Relaxed point defects in Ge3Si13 (P1)

Each is one defect in a periodic cell, named by the atoms that it adds and removes. Nearby atoms may have rearranged, and its site needn't be the most stable one. Unless it was free, the lattice is the bulk crystal's, which may come from another functional.

Ni in place of one Ge atom (Ge11NiSi52, charge -2, atomic moments summing to 1.1 μB), loosely relaxed in r2SCAN:
64
Lattice="3.3583 -1.1066 -9.6276 5.5954 -10.1928 0.0001 -7.8324 -10.1933 0.0003" pbc="T T T"
Ni -4.368 -11.287 -9.572
Ge -2.266 -15.256 -9.18
Ge 4.466 -15.255 -9.182
Ge -1.139 -13.076 -9.093
Ge 5.665 -13.112 -9.042
Si 1.113 -17.102 -8.542
Si 2.192 -15.012 -8.462
Si 2.232 -6.876 -8.537
Si 3.29 -4.76 -8.478
Si -1.149 -8.762 -7.993
Si 5.582 -8.75 -7.97
Si -1.119 -16.87 -7.808
Si -0.008 -6.693 -7.812
Si -4.576 -10.598 -7.476
Si 2.228 -10.54 -7.345
Si -3.394 -8.535 -7.228
Si 3.36 -8.468 -7.204
Si -1.147 -12.388 -6.78
Si 5.585 -12.377 -6.744
Si -0.016 -10.32 -6.618
Si 6.706 -10.302 -6.581
Ge 2.217 -14.235 -6.187
Ge 3.345 -4.038 -6.19
Si -3.381 -12.093 -6.072
Si 3.36 -12.118 -6.009
Si -1.123 -16.103 -5.569
Si -0.003 -5.911 -5.571
Si -0.059 -13.99 -5.422
Si 1.071 -3.802 -5.406
Si -3.365 -7.759 -4.982
Si 3.37 -7.76 -4.943
Si -2.237 -5.682 -4.845
Si 4.474 -5.684 -4.845
Si -0.001 -9.57 -4.369
Si -1.141 -19.764 -4.345
Si -0.002 -17.691 -4.212
Si 1.129 -7.492 -4.214
Si -3.35 -11.409 -3.816
Si 3.371 -11.392 -3.76
Si -2.241 -9.332 -3.624
Si 4.478 -9.317 -3.532
Si -0.012 -13.242 -3.176
Si 1.108 -3.036 -3.17
Si -5.561 -11.16 -3.043
Si 1.127 -11.162 -3.023
Ge -3.359 -15.098 -2.581
Ge -2.232 -4.857 -2.575
Si -2.234 -12.976 -2.446
Si 4.5 -12.922 -2.366
Si 0.027 -16.957 -1.966
Si 1.167 -6.77 -1.963
Si 2.201 -4.66 -1.851
Si 1.082 -14.858 -1.849
Si -2.273 -8.612 -1.376
Ge -2.247 -16.8 -1.182
Si 4.548 -8.79 -1.216
Ge -1.101 -6.535 -1.191
Si -5.721 -10.394 -0.835
Si 1.15 -10.4 -0.781
Si -4.488 -8.385 -0.636
Si 2.301 -8.347 -0.612
Si -2.235 -12.318 -0.184
Si -1 -1.895 -0.136
Ge -1.112 -10.203 -0.007

Ni in place of one Ge atom (Ge11NiSi52), loosely relaxed in r2SCAN:
64
Lattice="3.3583 -1.1066 -9.6276 5.5954 -10.1928 0.0001 -7.8324 -10.1933 0.0003" pbc="T T T"
Ni -4.298 -11.265 -9.538
Ge -2.259 -15.242 -9.181
Ge 4.468 -15.243 -9.187
Ge -1.155 -13.064 -9.092
Ge 5.635 -13.079 -9.018
Si 1.111 -17.075 -8.539
Si 2.189 -14.978 -8.469
Si 2.227 -6.843 -8.534
Si 3.318 -4.727 -8.447
Si -1.14 -8.751 -8.004
Si 5.571 -8.721 -7.962
Si -1.119 -16.853 -7.803
Si -0.013 -6.669 -7.811
Si -4.65 -10.605 -7.444
Si 2.204 -18.722 -7.269
Si 2.221 -10.519 -7.348
Si 3.355 -8.445 -7.19
Si -1.141 -12.37 -6.789
Si 5.562 -12.372 -6.72
Si -0.018 -10.302 -6.619
Si 6.649 -10.287 -6.562
Ge 2.21 -14.221 -6.185
Ge 3.334 -4.034 -6.16
Si -3.374 -12.11 -6.086
Si 3.342 -12.102 -6.008
Si -1.12 -16.087 -5.571
Si 0.004 -5.906 -5.564
Si -0.061 -13.977 -5.429
Si 1.061 -3.796 -5.395
Si -3.367 -7.767 -4.985
Si 3.372 -7.751 -4.923
Si -2.23 -5.669 -4.858
Si 4.486 -5.689 -4.834
Si 0.007 -9.562 -4.372
Si -1.126 -19.747 -4.336
Si 0.005 -17.675 -4.223
Si 1.132 -7.491 -4.207
Si -3.329 -11.401 -3.833
Si 3.36 -11.387 -3.758
Si -2.226 -9.322 -3.628
Si 4.498 -9.336 -3.529
Si 0.001 -13.234 -3.183
Si 1.126 -3.037 -3.161
Si -5.536 -11.168 -3.087
Si 1.122 -11.151 -3.021
Ge -3.358 -15.109 -2.578
Ge -2.204 -4.851 -2.556
Si -2.223 -12.987 -2.455
Si 4.527 -12.881 -2.365
Si 0.054 -16.938 -1.979
Si 1.195 -6.777 -1.957
Si 1.104 -14.834 -1.854
Si 2.212 -4.666 -1.839
Si -2.256 -8.603 -1.38
Ge -2.199 -16.791 -1.162
Si 4.568 -8.782 -1.214
Ge -1.075 -6.53 -1.177
Si -5.683 -10.369 -0.908
Si 1.134 -10.395 -0.782
Si 2.309 -8.365 -0.58
Si -4.464 -8.35 -0.647
Si -2.245 -12.291 -0.204
Si -1.031 -1.849 -0.102
Ge -1.116 -10.187 -0.003

Ni in place of one Ge atom (Ge11NiSi52, charge +2), relaxed in r2SCAN:
64
Lattice="3.3583 -1.1066 -9.6276 5.5954 -10.1928 0.0001 -7.8324 -10.1933 0.0003" pbc="T T T"
Ge -4.455 -11.277 -9.623
Ge -2.211 -15.272 -9.22
Ge 4.463 -15.269 -9.185
Ge -1.122 -13.096 -9.031
Ge 5.596 -13.112 -9.037
Si 2.233 -6.894 -8.552
Si 1.087 -17.055 -8.525
Si 3.336 -4.822 -8.468
Si 2.207 -14.998 -8.434
Si -1.121 -8.736 -7.98
Si 5.592 -8.744 -7.966
Si -1.144 -16.862 -7.778
Si 0.006 -6.674 -7.809
Si 2.223 -10.555 -7.323
Si -4.492 -10.536 -7.345
Si -3.352 -8.486 -7.228
Si 3.37 -8.467 -7.227
Si -1.125 -12.386 -6.737
Si 5.593 -12.389 -6.748
Si -0.012 -10.314 -6.616
Si 6.706 -10.321 -6.607
Ge 2.223 -14.244 -6.161
Ge 3.354 -4.04 -6.169
Si -3.345 -12.127 -6.021
Si 3.37 -12.133 -6.009
Si -0.004 -5.915 -5.576
Si -1.135 -16.085 -5.517
Si -0.048 -13.995 -5.402
Si 1.072 -3.817 -5.424
Si -3.37 -7.756 -4.98
Si 3.338 -7.76 -4.942
Si -2.231 -5.699 -4.841
Si 4.447 -5.661 -4.734
Si -1.131 -19.767 -4.369
Si -0.012 -9.588 -4.365
Si -0.008 -17.698 -4.215
Si 1.108 -7.508 -4.229
Si -3.39 -11.431 -3.774
Si 3.36 -11.421 -3.757
Si -2.243 -9.354 -3.622
Si 4.472 -9.34 -3.618
Si -0.046 -13.266 -3.161
Si 1.153 -3.061 -3.193
Si -5.604 -11.163 -3.032
Si 1.112 -11.172 -3.028
Ni -3.327 -15.083 -2.611
Ge -2.248 -4.881 -2.596
Si -2.295 -13.058 -2.422
Si -1.08 -2.802 -2.417
Si 0.006 -16.924 -1.994
Si 1.184 -6.763 -1.997
Si 2.357 -4.682 -1.919
Si 1.089 -14.851 -1.848
Si -2.275 -8.592 -1.391
Si 4.427 -8.581 -1.392
Ge -2.284 -16.647 -1.221
Ge -1.082 -6.508 -1.211
Si -5.577 -10.389 -0.808
Si 1.134 -10.405 -0.802
Si -4.486 -8.321 -0.615
Si 2.239 -8.331 -0.609
Si -2.251 -12.333 -0.162
Si -1.1 -2.093 -0.174
Ge -1.12 -10.182 -0.024

Ni in place of one Ge atom (Ge11NiSi52, charge -4), relaxed in r2SCAN:
64
Lattice="3.3583 -1.1066 -9.6276 5.5954 -10.1928 0.0001 -7.8324 -10.1933 0.0003" pbc="T T T"
Ni -4.47 -11.281 -9.593
Ge -2.252 -15.255 -9.188
Ge 4.469 -15.266 -9.176
Ge -1.134 -13.057 -9.1
Ge 5.715 -13.135 -9.066
Si 1.128 -17.133 -8.546
Si 2.197 -15.04 -8.458
Si 2.253 -6.906 -8.547
Si 3.286 -4.783 -8.516
Si -1.139 -8.764 -7.987
Si 5.618 -8.773 -7.981
Si -1.105 -16.88 -7.819
Si 0.016 -6.711 -7.816
Si -4.477 -10.605 -7.522
Si 2.25 -10.554 -7.342
Si -3.376 -8.545 -7.192
Si 3.385 -8.485 -7.222
Si -1.141 -12.396 -6.769
Si 5.63 -12.37 -6.773
Si 0 -10.329 -6.617
Si 6.794 -10.311 -6.602
Ge 2.236 -14.238 -6.192
Ge 3.371 -4.029 -6.224
Si -3.371 -12.066 -6.045
Si 3.398 -12.126 -6.019
Si -1.107 -16.108 -5.575
Si 0.012 -5.906 -5.582
Si -0.042 -13.99 -5.418
Si 1.098 -3.797 -5.414
Si 3.381 -7.753 -4.973
Si -3.344 -7.741 -4.977
Si 4.482 -5.667 -4.864
Si -2.224 -5.676 -4.84
Si -1.139 -19.77 -4.354
Si 0.007 -9.571 -4.368
Si 0.008 -17.697 -4.207
Si 1.14 -7.486 -4.224
Si -3.366 -11.397 -3.789
Si 3.396 -11.389 -3.766
Si -2.24 -9.33 -3.618
Si 4.471 -9.289 -3.547
Si -0.012 -13.238 -3.168
Si 1.111 -3.019 -3.174
Si 1.146 -11.164 -3.027
Si -5.582 -11.13 -2.978
Ge -3.339 -15.068 -2.6
Ge -2.245 -4.848 -2.59
Si -2.232 -12.942 -2.433
Si 4.498 -12.944 -2.36
Si 0.017 -16.972 -1.958
Si 1.167 -6.755 -1.973
Si 2.216 -4.644 -1.871
Si 1.07 -14.872 -1.847
Si -2.27 -8.61 -1.369
Ge -2.276 -16.804 -1.21
Si 4.55 -8.791 -1.238
Ge -1.103 -6.527 -1.214
Si 1.183 -10.4 -0.781
Si -5.826 -10.377 -0.735
Si -4.498 -8.415 -0.625
Si 2.318 -8.33 -0.646
Si -2.223 -12.335 -0.16
Si -0.947 -1.912 -0.163
Ge -1.092 -10.214 -0.01

Ni in place of one Ge atom (Ge11NiSi52, charge -3, atomic moments summing to 0.6 μB), relaxed in r2SCAN:
64
Lattice="3.3583 -1.1066 -9.6276 5.5954 -10.1928 0.0001 -7.8324 -10.1933 0.0003" pbc="T T T"
Ni 1.164 -21.412 -9.601
Ge -2.263 -15.257 -9.177
Ge 4.475 -15.261 -9.179
Ge -1.127 -13.076 -9.081
Ge 5.685 -13.115 -9.056
Si 2.243 -6.872 -8.552
Si 1.115 -17.139 -8.546
Si 2.199 -15.046 -8.455
Si 3.286 -4.738 -8.491
Si -1.147 -8.767 -7.988
Si 5.606 -8.773 -7.983
Si -1.117 -16.883 -7.812
Si 0.006 -6.705 -7.814
Si -4.507 -10.666 -7.478
Si 2.233 -10.546 -7.35
Si -3.392 -8.566 -7.216
Si 3.371 -8.472 -7.239
Si -1.142 -12.399 -6.76
Si 5.598 -12.379 -6.756
Si -0.011 -10.328 -6.616
Si 6.759 -10.322 -6.594
Ge 2.219 -14.248 -6.189
Ge 3.355 -4.032 -6.19
Si -3.365 -12.09 -6.013
Si 3.368 -12.13 -6.022
Si -1.122 -16.114 -5.568
Si -0.004 -5.91 -5.578
Si -0.053 -14.001 -5.412
Si 1.076 -3.801 -5.404
Si -3.364 -7.764 -4.982
Si 3.362 -7.756 -4.988
Si 4.47 -5.683 -4.852
Si -2.237 -5.686 -4.84
Si -1.148 -19.774 -4.351
Si -0.006 -9.571 -4.368
Si -0.003 -17.704 -4.208
Si 1.127 -7.49 -4.226
Si -3.362 -11.414 -3.768
Si 3.365 -11.395 -3.777
Si -2.248 -9.335 -3.612
Si 4.45 -9.304 -3.587
Si -0.022 -13.247 -3.166
Si 1.102 -3.024 -3.167
Si 1.123 -11.167 -3.027
Si -5.581 -11.143 -2.992
Ge -3.36 -15.102 -2.58
Ge -2.248 -4.845 -2.583
Si -2.239 -12.975 -2.42
Si 4.492 -12.912 -2.361
Si 0.011 -16.977 -1.96
Si 1.146 -6.756 -1.975
Si 2.196 -4.653 -1.857
Si 1.066 -14.872 -1.846
Si -2.283 -8.609 -1.367
Si 4.489 -8.817 -1.29
Ge -2.277 -16.834 -1.196
Ge -1.119 -6.523 -1.204
Si -5.776 -10.406 -0.753
Si 1.149 -10.401 -0.785
Si -4.504 -8.409 -0.624
Si 2.28 -8.333 -0.646
Si -2.227 -12.346 -0.156
Si -0.973 -1.846 -0.147
Ge -1.116 -10.217 -0.01

Ni in place of one Ge atom (Ge11NiSi52, charge -1, atomic moments summing to 0.6 μB), loosely relaxed in r2SCAN:
64
Lattice="3.3583 -1.1066 -9.6276 5.5954 -10.1928 0.0001 -7.8324 -10.1933 0.0003" pbc="T T T"
Ni -4.335 -11.21 -9.567
Ge -2.255 -15.242 -9.179
Ge 4.477 -15.241 -9.183
Ge -1.129 -13.069 -9.083
Ge 5.653 -13.075 -9.028
Si 1.113 -17.101 -8.544
Si 2.2 -15.004 -8.46
Si 2.235 -6.838 -8.546
Si 3.316 -4.712 -8.455
Si -1.136 -8.754 -7.999
Si 5.587 -8.736 -7.976
Si -1.118 -16.86 -7.805
Si -0.001 -6.674 -7.813
Si -4.597 -10.668 -7.433
Si 2.228 -10.518 -7.349
Si -3.391 -8.554 -7.269
Si 3.363 -8.441 -7.217
Si -1.136 -12.377 -6.776
Si 5.568 -12.371 -6.726
Si -0.012 -10.307 -6.615
Si 6.685 -10.299 -6.578
Ge 2.214 -14.229 -6.186
Ge 3.343 -4.032 -6.158
Si -3.36 -12.108 -6.033
Si 3.346 -12.106 -6.011
Si -1.118 -16.093 -5.569
Si -0.001 -5.903 -5.57
Si -0.056 -13.983 -5.42
Si 1.065 -3.793 -5.396
Si -3.367 -7.774 -4.989
Si 3.367 -7.744 -4.957
Si -2.233 -5.67 -4.851
Si 4.483 -5.683 -4.838
Si 0.004 -9.559 -4.369
Si -1.131 -19.752 -4.345
Si 0.004 -17.681 -4.218
Si 1.131 -7.483 -4.217
Si -3.334 -11.406 -3.789
Si 3.363 -11.377 -3.766
Si -2.23 -9.324 -3.621
Si 4.478 -9.308 -3.569
Si -0.006 -13.233 -3.176
Si 1.12 -3.022 -3.161
Si -5.55 -11.15 -3.05
Si 1.125 -11.151 -3.022
Ge -3.358 -15.108 -2.575
Ge -2.219 -4.832 -2.562
Si -2.224 -12.984 -2.433
Si 4.524 -12.86 -2.354
Si 0.042 -16.949 -1.97
Si 1.172 -6.76 -1.968
Si 1.092 -14.839 -1.849
Si 2.205 -4.654 -1.845
Si -2.262 -8.598 -1.376
Si 4.524 -8.791 -1.265
Ge -2.226 -16.803 -1.176
Ge -1.092 -6.514 -1.19
Si -5.694 -10.392 -0.843
Si 1.137 -10.386 -0.785
Si -4.474 -8.366 -0.637
Si 2.293 -8.341 -0.615
Si -2.229 -12.312 -0.18
Si -1 -1.817 -0.091
Ge -1.117 -10.193 -0.003

Ni in place of one Ge atom (Ge11NiSi52, charge +1, atomic moments summing to 0.5 μB), loosely relaxed in r2SCAN:
64
Lattice="3.3583 -1.1066 -9.6276 5.5954 -10.1928 0.0001 -7.8324 -10.1933 0.0003" pbc="T T T"
Ni -4.413 -11.286 -9.594
Ge -2.254 -15.255 -9.179
Ge 4.46 -15.26 -9.184
Ge -1.154 -13.083 -9.051
Ge 5.618 -13.088 -9.027
Si 1.11 -17.076 -8.54
Si 2.187 -14.983 -8.465
Si 2.232 -6.853 -8.535
Si 3.33 -4.75 -8.444
Si -1.12 -8.739 -7.984
Si 5.588 -8.729 -7.972
Si -1.114 -16.86 -7.8
Si 0.002 -6.663 -7.804
Si -4.538 -10.585 -7.444
Si 2.236 -18.692 -7.258
Si 2.228 -10.522 -7.348
Si 3.367 -8.457 -7.199
Si -1.126 -12.373 -6.756
Si 5.58 -12.38 -6.73
Si -0.006 -10.305 -6.611
Si 6.696 -10.309 -6.615
Ge 2.216 -14.223 -6.183
Ge 3.337 -4.035 -6.161
Si -3.361 -12.12 -6.054
Si 3.355 -12.107 -6.019
Si -1.118 -16.09 -5.571
Si 0.007 -5.905 -5.56
Si -0.051 -13.987 -5.414
Si 1.07 -3.799 -5.399
Si -3.365 -7.761 -4.97
Si 3.365 -7.746 -4.94
Si -2.226 -5.671 -4.863
Si 4.489 -5.692 -4.839
Si -1.112 -19.758 -4.365
Si 0.003 -9.565 -4.367
Si 0.005 -17.681 -4.229
Si 1.128 -7.495 -4.212
Si -3.358 -11.392 -3.789
Si 3.35 -11.397 -3.767
Si -2.232 -9.325 -3.622
Si 4.497 -9.348 -3.584
Si -0.008 -13.234 -3.176
Si 1.12 -3.047 -3.161
Si -5.588 -11.16 -3.037
Si 1.116 -11.157 -3.024
Ge -3.371 -15.105 -2.586
Ge -2.231 -4.874 -2.559
Si -2.235 -12.99 -2.443
Si 4.511 -12.919 -2.404
Si 0.041 -16.946 -1.983
Si 1.175 -6.773 -1.969
Si 1.086 -14.842 -1.852
Si 2.204 -4.671 -1.837
Si -2.272 -8.612 -1.374
Si 4.528 -8.739 -1.28
Ge -2.205 -16.778 -1.17
Ge -1.088 -6.536 -1.178
Si -5.693 -10.365 -0.814
Si 1.125 -10.4 -0.789
Si 2.282 -8.363 -0.594
Si -4.478 -8.333 -0.624
Si -2.25 -12.289 -0.195
Si -1.061 -1.941 -0.137
Ge -1.12 -10.189 0
